Relaxed surfaces of Nb19Ge5 (P-3)

Miller indices refer to the conventional cell with roughly a = 7.3 Å, c = 8.9 Å. A slab's termination, or an adsorbate's site, needn't be the most stable one. Unless it was free, the lattice is the bulk crystal's, which may come from another functional.

A (2-1-11) slab (20 Ge and 76 Nb atoms), relaxed in r2SCAN with the first 34 atoms held:
96
Lattice="11.5399 0 0 4.5986 10.584 0 0 0 28.008" pbc="T T F"
Nb 4.599 3.016 11.62
Nb 6.919 9.568 11.886
Nb 11.483 8.19 12.14
Nb 5.175 0.193 12.166
Ge 8.073 0.249 12.188
Nb 10.954 0.216 12.179
Nb 9.205 2.898 12.159
Nb 2.246 1.513 12.468
Ge 4.63 8.082 12.767
Nb 2.239 4.011 13.049
Nb 10.926 5.238 13.32
Nb 5.183 5.327 13.302
Ge 8.055 5.283 13.311
Nb 9.195 7.918 13.266
Nb 6.914 2.647 13.356
Nb 13.87 6.554 13.573
Ge 11.48 2.483 13.855
Nb 13.864 9.052 14.153
Nb 5.156 10.349 14.443
Ge 8.036 10.316 14.434
Nb 4.626 2.375 14.481
Nb 6.905 7.667 14.463
Nb 10.935 10.372 14.455
Nb 9.191 0.997 14.735
Nb 11.511 7.549 15.002
Nb 9.232 3.517 15.268
Nb 2.257 2.139 15.522
Nb 12.087 4.726 15.548
Nb 4.577 7.432 15.54
Nb 6.326 4.749 15.561
Ge 3.446 4.783 15.57
Nb 9.158 6.046 15.85
Ge 6.943 2.031 16.149
Nb 9.152 8.544 16.431
Nb 4.681 10.497 7.632
Nb 2.579 1.309 7.745
Nb 8.5 1.264 7.775
Ge 5.715 1.353 7.771
Nb 6.964 3.856 7.907
Nb 9.38 9.248 7.882
Nb 11.415 2.315 8.057
Nb 13.706 9.153 8.233
Nb 11.553 5.008 8.673
Ge 5.791 6.28 8.844
Nb 14.254 6.354 8.794
Nb 8.593 6.487 8.76
Nb 7.014 8.995 8.817
Nb 4.665 3.674 8.863
Nb 11.449 7.456 9.209
Ge 9.23 3.556 9.399
Nb 11.484 10.043 9.618
Nb 2.265 3.415 9.779
Nb 3.985 0.7 9.865
Nb 9.821 0.777 9.9
Nb 4.642 8.667 9.921
Ge 1.155 0.745 10.03
Nb 6.962 2.022 10.235
Ge 9.187 8.551 10.529
Nb 6.957 4.522 10.768
Nb 4.006 5.85 11.009
Nb 9.8 5.825 11.014
Nb 13.847 8.406 11.028
Nb 11.517 3.133 11.066
Ge 12.694 5.772 11.097
Nb 6.924 7.05 11.328
Nb 11.558 1.869 16.688
Nb 13.812 7.196 16.704
Nb 6.339 9.778 16.731
Ge 14.961 9.84 16.655
Nb 12.122 9.852 16.749
Nb 4.629 0.482 16.959
Ge 6.86 7.015 17.188
Nb 4.619 3.005 17.48
Ge 10.331 4.258 17.715
Nb 9.196 1.638 17.767
Nb 7.51 4.263 17.856
Nb 13.259 4.283 17.879
Nb 11.491 6.904 17.89
Nb 4.594 5.536 18.139
Nb 2.321 1.452 18.55
Nb 4.62 8.1 18.537
Nb 6.885 1.333 18.932
Nb 9.054 6.595 18.901
Ge 10.353 9.318 18.863
Nb 7.532 9.113 18.982
Nb 13.443 9.286 19.026
Nb 16.049 10.56 19.129
Ge 13.882 6.556 19.424
Nb 11.419 2.612 19.692
Nb 6.732 6.285 19.825
Nb 4.509 1.158 19.892
Ge 5.803 3.648 19.944
Nb 8.828 3.688 20.037
Nb 3.042 3.844 19.985
Nb 11.545 5.134 20.015
Ge 9.245 1.018 20.394

A (02-21) slab (20 Ge and 76 Nb atoms), relaxed in r2SCAN with the first 36 atoms held:
96
Lattice="7.3076 0 0 -3.6538 18.9505 0 0 0 26.0104" pbc="T T F"
Nb 6.426 2.665 11.088
Nb 1.812 4.235 11.08
Nb -0.913 5.777 11.102
Nb 2.704 8.926 11.129
Nb -1.791 10.507 11.149
Nb 2.744 12.161 11.148
Nb -0.935 15.265 11.138
Nb 1.805 16.859 11.106
Nb -0.892 18.393 11.104
Nb 3.654 2.113 11.868
Ge 0 8.381 11.885
Ge 3.654 14.797 11.85
Nb 0.881 1.562 12.647
Nb 4.546 4.784 12.632
Nb 1.849 6.318 12.63
Nb 4.589 7.912 12.598
Nb 0.909 11.016 12.588
Nb -1.863 12.671 12.586
Nb 0.95 14.251 12.607
Nb -2.741 17.4 12.633
Nb 1.842 18.943 12.655
Ge 0 4.232 13.355
Ge 3.654 10.527 13.363
Ge 0 16.855 13.359
Nb 2.704 0.508 14.111
Nb 5.517 2.088 14.132
Nb 2.744 3.742 14.13
Nb -0.935 6.847 14.121
Nb 1.805 8.44 14.089
Nb -0.892 9.974 14.086
Nb 2.773 13.197 14.071
Nb -1.842 14.767 14.063
Nb 2.741 16.309 14.085
Ge 3.654 6.378 14.833
Nb 0 12.645 14.85
Ge 3.654 18.913 14.868
Ge 3.659 2.123 7.715
Ge -0.032 8.41 7.695
Ge 3.686 14.733 7.713
Nb 6.6 1.632 8.298
Nb 2.622 4.901 8.284
Nb 5.438 6.163 8.266
Nb 2.834 7.881 8.256
Nb -0.948 11.13 8.265
Nb 1.799 12.546 8.269
Nb -0.735 14.225 8.288
Nb 2.602 17.526 8.297
Nb -1.881 18.764 8.302
Nb 3.665 10.521 8.865
Ge -0.001 4.242 8.962
Ge -0.008 16.812 8.991
Nb 4.657 0.491 9.622
Nb 1.756 2.059 9.616
Nb 4.562 3.803 9.619
Nb 0.999 6.857 9.644
Nb 1.789 14.663 9.643
Nb -2.79 16.411 9.629
Nb 5.445 8.343 9.667
Nb 0.865 10.057 9.67
Nb 4.669 13.172 9.671
Ge 0.003 0.006 10.472
Ge 3.654 6.333 10.456
Ge 0.008 12.629 10.47
Nb 5.436 4.239 15.638
Nb 0.926 2.6 15.653
Nb 0.931 5.819 15.652
Nb 4.593 8.926 15.664
Nb 1.807 10.513 15.665
Nb 4.552 12.132 15.665
Nb 0.924 15.286 15.653
Nb -1.847 16.862 15.661
Nb 0.959 18.499 15.662
Ge 3.653 2.149 16.218
Ge -0.005 8.401 16.221
Ge 3.662 14.753 16.199
Nb 1.836 0.14 17.082
Nb 6.282 1.553 17.062
Nb 2.833 4.723 17.056
Nb 5.477 6.441 17.072
Nb 2.643 7.852 17.081
Nb -0.87 10.947 17.077
Nb 1.884 12.725 17.073
Nb -1.007 14.232 17.073
Nb 2.845 17.3 17.094
Ge 3.656 10.517 17.787
Ge 0.006 16.886 17.765
Nb -0.019 4.206 17.878
Nb 4.22 0.591 18.39
Nb 2.007 2.347 18.442
Nb 4.656 3.493 18.445
Nb 0.679 6.883 18.438
Nb -1.647 8.686 18.416
Nb 1.043 9.683 18.402
Nb 4.249 13.204 18.391
Nb 2.024 15.01 18.39
Nb -2.601 16.041 18.401

A (11-21) slab (20 Ge and 76 Nb atoms), relaxed in r2SCAN with the first 34 atoms held:
96
Lattice="11.5399 0 0 -4.5986 10.584 0 0 0 28.0455" pbc="T T F"
Ge 5.78 8.823 11.646
Nb -1.136 8.273 11.898
Ge -0.031 2.543 12.225
Nb 2.844 2.502 12.215
Nb 8.641 2.501 12.21
Nb -1.149 5.184 12.19
Nb -3.464 10.499 12.189
Nb 8.103 7.28 12.44
Ge 1.171 6.8 12.769
Nb 5.78 6.32 13.098
Nb 4.097 0.514 13.323
Ge 6.972 0.473 13.313
Nb 9.84 0.514 13.328
Nb 5.807 3.101 13.349
Nb 3.492 8.416 13.348
Nb 3.478 5.327 13.64
Ge 8.102 4.777 13.892
Nb 1.164 4.266 14.153
Nb 1.127 1.148 14.437
Nb 0.633 9.081 14.429
Nb -1.099 6.401 14.483
Nb -2.285 9.067 14.46
Nb 6.338 9.052 14.491
Nb -1.135 3.283 14.767
Ge 3.467 2.772 15.028
Nb 8.091 2.222 15.28
Nb 5.762 4.448 15.571
Nb 1.729 7.035 15.592
Nb 7.472 7.036 15.597
Ge 4.596 7.076 15.607
Nb 3.478 9.717 15.572
Nb 5.789 1.229 15.822
Ge 10.397 0.749 16.151
Nb 3.466 0.269 16.48
Nb -1.036 5.866 7.701
Nb 10.408 2.425 7.796
Nb 8.175 7.663 7.767
Nb 6.865 10.488 7.784
Nb 2.77 0.074 7.868
Nb 8.568 0.105 7.874
Nb 8.303 4.752 8.124
Ge 1.16 4.241 8.406
Nb 5.817 3.681 8.633
Nb 5.633 0.498 8.786
Nb 3.498 5.781 8.817
Ge 2.291 8.589 8.837
Nb -0.686 8.643 8.864
Nb 5.115 8.648 8.932
Nb 3.554 2.759 9.124
Ge 8.082 2.225 9.483
Nb 1.199 1.783 9.692
Nb 6.397 6.529 9.786
Nb -1.152 3.866 9.905
Nb 0.582 6.59 9.91
Nb -3.411 9.148 9.918
Ge -2.273 6.547 10.027
Nb 10.398 0.79 10.281
Ge 3.445 0.248 10.575
Nb 3.483 10.307 10.785
Nb 3.444 7.165 10.981
Nb 5.771 1.826 11.094
Nb 4.644 4.534 11.084
Nb 7.542 4.534 11.055
Nb 1.709 4.554 11.134
Nb 1.156 9.375 11.356
Ge 0.048 5.002 16.692
Nb 2.892 5.004 16.708
Nb 8.707 5.07 16.718
Nb 1.163 2.41 16.8
Nb -1.09 7.66 16.753
Nb -3.415 9.853 17.041
Ge 1.185 9.315 17.19
Nb 5.82 8.8 17.521
Nb 9.867 3.004 17.739
Nb 6.943 2.995 17.784
Nb 5.757 5.744 17.848
Nb 8.117 0.357 17.888
Nb 4.038 3.001 17.962
Nb 3.456 7.832 18.157
Ge 8.102 7.322 18.347
Nb 1.109 6.797 18.584
Nb 5.259 0.862 18.954
Ge 2.3 1.016 18.974
Nb 11.007 1.035 18.974
Nb 1.101 3.853 19.049
Nb -1.004 9.096 18.976
Nb -1.161 5.779 19.117
Ge 3.458 5.373 19.399
Nb 7.976 4.75 19.737
Nb 1.905 9.46 19.849
Nb -4.019 9.466 19.899
Nb 5.806 7.09 19.983
Ge 4.751 9.651 20.001
Nb 8.137 1.752 20.057
Nb 5.68 3.795 20.097
Ge -1.224 3.349 20.38

A (11-22) slab (20 Ge and 76 Nb atoms), relaxed in r2SCAN with the first 38 atoms held:
96
Lattice="11.5399 0 0 0 12.6571 0 0 0 25.9419" pbc="T T F"
Nb 6.969 9.005 10.956
Nb 6.987 12.106 10.978
Ge 8.102 2.11 11.204
Nb 10.983 2.122 11.236
Ge 2.283 8.438 11.244
Nb 5.204 2.126 11.262
Nb 9.257 7.941 11.411
Nb 9.294 4.75 11.456
Nb 0.008 6.831 11.926
Nb 11.533 10.033 11.909
Nb 9.84 12.623 12.123
Ge 1.171 0 12.154
Nb 4.043 0.034 12.184
Nb 6.941 6.329 12.154
Nb 2.349 2.624 12.399
Nb 2.335 5.826 12.382
Nb 4.625 4.716 12.896
Nb 4.588 7.907 12.851
Nb 8.679 10.531 13.046
Ge 0.06 4.219 13.063
Nb 2.9 10.535 13.072
Ge 5.78 10.548 13.104
Nb 6.896 0.551 13.33
Nb 6.914 3.652 13.351
Nb 9.283 2.676 13.784
Nb 9.301 5.778 13.806
Ge 10.416 8.438 14.032
Ge 4.596 2.11 14.072
Nb 1.757 8.451 14.063
Nb 7.518 8.454 14.09
Nb 0.031 1.612 14.239
Nb 0.068 11.079 14.284
Nb 2.307 3.704 14.737
Nb 2.321 0.502 14.754
Nb 9.255 0 14.982
Nb 0.613 6.295 14.951
Ge 3.485 6.329 14.982
Nb 6.357 6.362 15.012
Ge 6.876 4.189 7.624
Ge 1.294 10.504 7.645
Nb 4.057 10.614 7.658
Nb 10.011 10.673 7.713
Nb 2.221 0.403 7.772
Nb 2.213 3.714 8.009
Nb 4.575 5.57 8.158
Nb 4.549 2.754 8.26
Ge 11.49 2.067 8.513
Ge 5.792 8.416 8.45
Nb 2.975 8.498 8.513
Nb 8.75 8.588 8.467
Nb 7.094 10.928 8.611
Nb 6.977 1.668 8.71
Nb 9.142 3.57 8.99
Nb 9.185 0.477 9.202
Nb 4.669 12.623 9.203
Nb 7.542 6.322 9.261
Ge 10.388 6.319 9.402
Nb 1.837 6.36 9.4
Nb 11.53 8.896 9.395
Nb 11.538 12.125 9.57
Nb 2.311 1.562 9.989
Nb 2.316 11.057 10.148
Nb 0.59 4.232 10.24
Nb 6.36 4.249 10.284
Ge 9.29 10.542 10.332
Ge 3.496 4.232 10.379
Nb 4.591 6.855 10.48
Nb 4.623 9.973 10.529
Nb 4.649 12.142 15.209
Nb 4.618 8.959 15.301
Nb 6.899 1.639 15.713
Ge 8.092 4.212 15.818
Nb 10.969 4.183 15.904
Ge 2.349 10.585 15.863
Nb 6.937 11.053 15.873
Nb 5.218 4.214 15.994
Nb 9.273 9.923 16.13
Nb 9.241 6.839 16.16
Nb 0.046 8.951 16.535
Nb 11.468 12.252 16.621
Ge 1.163 2.103 16.798
Nb 3.975 2.059 16.766
Nb 9.719 2.078 16.898
Ge 6.928 8.432 16.917
Nb 2.429 7.953 16.96
Nb 2.27 4.908 17.064
Nb 4.623 6.822 17.405
Nb 4.611 10.251 17.486
Nb 2.877 12.563 17.618
Nb 8.432 12.551 17.623
Ge 5.675 0.17 17.763
Nb 7.178 5.827 17.904
Nb 0.047 6.43 17.882
Nb 6.985 2.881 17.976
Nb 9.318 4.699 18.255
Nb 9.505 7.919 18.376
